Relaxed structures from a DFT study of gaseous SnH2Cl2; name: dichlorodihydridotin

They can include metastable forms and fragments. An ion may have rearranged or come apart. Learned potentials proposed many of the starting structures.

The neutral form of SnH2Cl2 (2 Cl, 2 H and 1 Sn atoms, singlet), relaxed in ωB97X-D3(BJ):
5
pbc="F F F"
Sn 0.183 0.072 -0.058
H 1.338 -0.951 -0.742
H 0.578 1.703 0.134
Cl -0.375 -0.775 2.013
Cl -1.725 -0.05 -1.347

The cation of SnH2Cl2 (2 Cl, 2 H and 1 Sn atoms, charge +1, doublet), relaxed in ωB97X-D3(BJ):
5
pbc="F F F"
Sn 0.044 -0.292 -0.426
H 1.006 -1.642 -0.225
H -0.805 0.294 -1.739
Cl 0.941 1.523 0.822
Cl -1.186 0.116 1.569

The anion of SnH2Cl2 (2 Cl, 2 H and 1 Sn atoms, charge -1, doublet), relaxed in ωB97X-D3(BJ):
5
pbc="F F F"
Sn -0.226 -0.084 0.076
H 1.033 -1.019 -0.649
H 0.35 1.541 0.188
Cl 0.372 -0.714 2.482
Cl -1.529 0.275 -2.097
